Relaxed point defects in Zr5Al3C (P63/mcm)

Each is one defect in a periodic cell, named by the atoms that it adds and removes. Nearby atoms may have rearranged, and its site needn't be the most stable one. Unless it was free, the lattice is the bulk crystal's, which may come from another functional.

One interstitial Zn atom (Al24C8ZnZr40), relaxed in r2SCAN with the lattice free:
73
Lattice="-8.2794 -0.0071 5.6756 -16.5974 -0.0393 -0.0585 -0.0341 -14.4143 -0.0302" pbc="T T T"
Zr -8.502 -9.646 -0.031
Zr -16.624 -9.535 -0.04
C -4.232 -7.186 -0.022
Zr -8.307 -4.871 -0.018
Zn -11.305 -10.486 0.173
Al -14.971 -11.6 1.236
Al -6.714 -11.573 1.165
Al -2.494 -4.342 1.207
Zr -17.597 -12.881 1.305
Zr -9.323 -12.833 1.337
Zr -10.635 -7.288 1.312
Zr -2.314 -7.192 1.334
Zr -13.395 -5.652 1.345
Al -10.837 -4.352 1.274
Al -14.964 -2.989 1.281
Zr -17.564 -1.675 1.343
Zr -6.515 -0.036 1.317
Al -2.521 -10.141 1.404
Zr -13.33 -8.858 1.437
Zr -5.127 -8.822 1.399
Al -7.557 -7.262 1.435
Zr -5.132 -5.587 1.364
Al -6.678 -2.918 1.412
Zr -9.262 -1.646 1.379
Zr -14.8 -0.086 1.35
Al -3.403 -0.04 1.434
Al -15.772 -7.222 1.482
Al -11.665 -0.121 1.649
Al -10.458 -10.059 2.232
Zr -12.526 -11.983 2.743
Zr -16.552 -9.692 2.72
Zr -16.684 -4.776 2.739
Zr -4.08 -2.574 2.747
Zr -4.347 -11.965 2.774
C -12.473 -7.251 2.801
C -4.197 -7.144 2.764
Zr -8.387 -4.789 2.801
Zr -12.487 -2.562 2.824
C -16.634 -0.065 2.76
C -8.334 -0.017 2.788
Zr -7.886 -9.708 2.931
Al -21.598 -0.211 3.809
Al -18.337 -11.598 3.99
Zr -19.819 -8.721 3.974
Al -9.15 -7.294 4.054
Al -17.385 -7.234 4.114
Al -13.287 -0.027 4.144
Zr -15.75 -12.856 4.152
Zr -7.387 -12.881 4.205
Zr -22.607 -7.268 4.2
Zr -14.342 -7.242 4.212
Zr -19.836 -5.61 4.152
Zr -11.551 -5.637 4.168
Al -14.18 -4.393 4.179
Al -22.43 -4.33 4.196
Zr -15.707 -1.659 4.195
Zr -7.419 -1.651 4.209
Zr -18.481 -0.092 4.169
Zr -10.167 -0.021 4.25
Al -9.959 -11.531 4.307
Al -14.191 -10.155 4.31
Al -18.289 -2.962 4.297
Al -9.999 -2.932 4.309
Zr -11.603 -8.819 4.379
Al -22.265 -10.232 4.535
Zr -20.912 -12.665 5.525
Zr -12.465 -12.092 5.616
C -20.748 -7.258 5.589
Zr -8.277 -4.953 5.596
Zr -12.547 -2.417 5.597
Zr -20.782 -2.327 5.615
C -8.317 -0.052 5.649
C -16.66 -0.04 5.608
